Relaxed structures: GaAs0.5Sb0.5/Al0.375Ga0.625As0.625Sb0.375 on InP(001)

Each layer is strained to the substrate's lattice, and an alloy is one quasirandom cell.

A superlattice of the two layers (Al9As28Ga39Sb20), relaxed in r2SCAN:
96
Lattice="8.3226 0 0 0 8.3226 0 0 0 34.9612" pbc="T T T"
Ga 8.252 4.143 0.724
Ga 8.291 0.01 0.758
Ga 4.249 4.241 0.859
Ga 4.179 8.246 0.877
As 6.29 4.16 2.224
As 2.039 8.32 2.185
As 6.273 8.316 2.214
Sb 2.048 4.167 2.269
Ga 6.257 2.069 3.609
Ga 6.342 6.244 3.578
Ga 2.071 1.959 3.697
Ga 1.962 6.37 3.678
As 4.192 2.029 5.031
As 8.295 2.042 5.043
Sb 4.183 6.27 5.086
As 8.281 6.283 5.084
Ga 8.316 4.151 6.378
Ga 8.228 0.015 6.489
Ga 4.16 4.027 6.468
Ga 4.272 0.113 6.58
Sb 2.058 0.04 8.014
As 6.28 0.049 7.997
Sb 2.046 4.115 8.004
Sb 6.268 4.128 8.003
Ga 6.243 6.365 9.411
Ga 6.343 1.972 9.53
Ga 2.084 6.239 9.523
Ga 1.959 2.076 9.644
Sb 4.187 2.044 11.05
Sb 8.287 6.272 11.042
As 8.275 2.033 11.06
Sb 4.2 6.285 11.053
Ga 8.204 4.05 12.46
Ga 8.32 0.095 12.593
Ga 4.294 4.158 12.56
Ga 4.151 0.012 12.693
Sb 2.058 4.133 13.938
As 2.045 0.045 14.046
As 6.267 0.036 14.007
As 6.28 4.125 13.996
Ga 6.328 6.244 15.314
Ga 6.248 2.078 15.439
Ga 1.971 6.305 15.398
Ga 2.076 2.041 15.523
Sb 4.178 6.248 16.834
As 8.283 6.238 16.805
As 4.19 2.087 16.87
As 8.295 2.093 16.859
Ga 8.255 4.187 18.233
Al 8.289 8.306 18.162
Ga 4.186 0.099 18.314
Ga 4.246 4.079 18.341
As 6.291 4.171 19.746
Sb 2.033 0 19.798
Sb 6.286 0 19.839
Sb 2.05 4.156 19.8
Al 6.37 2.223 21.245
Al 6.262 6.111 21.294
Ga 1.944 2.08 21.366
Ga 2.074 6.237 21.389
Sb 4.184 2.113 22.731
As 4.2 6.195 22.7
As 8.273 2.122 22.809
As 8.293 6.205 22.755
Al 4.279 8.193 24.13
Al 8.208 8.308 24.107
Al 8.319 4.181 24.21
Ga 4.158 4.264 24.225
As 2.09 4.204 25.586
As 6.229 4.194 25.581
Sb 2.088 8.294 25.594
As 6.238 8.285 25.594
Ga 6.165 2.092 26.922
Ga 2.187 2.201 27.008
Ga 6.239 6.224 27.012
Ga 2.081 6.135 27.104
As 4.202 2.12 28.431
Sb 8.309 2.121 28.443
As 4.188 6.207 28.44
As 8.291 6.182 28.418
Ga 4.157 -0.001 29.769
Al 0.007 8.183 29.807
Ga 4.268 4.169 29.888
Ga 8.208 4.271 29.956
Sb 6.234 8.287 31.349
Sb 2.085 4.2 31.394
As 6.231 4.213 31.422
Sb 2.089 8.278 31.392
Al 6.328 2.165 32.791
Ga 1.983 2.083 32.904
Al 6.222 6.179 32.937
Ga 2.114 6.233 33.038
Sb 4.181 2.085 34.335
As 8.279 2.079 34.296
As 8.297 6.238 34.332
As 4.2 6.239 34.396
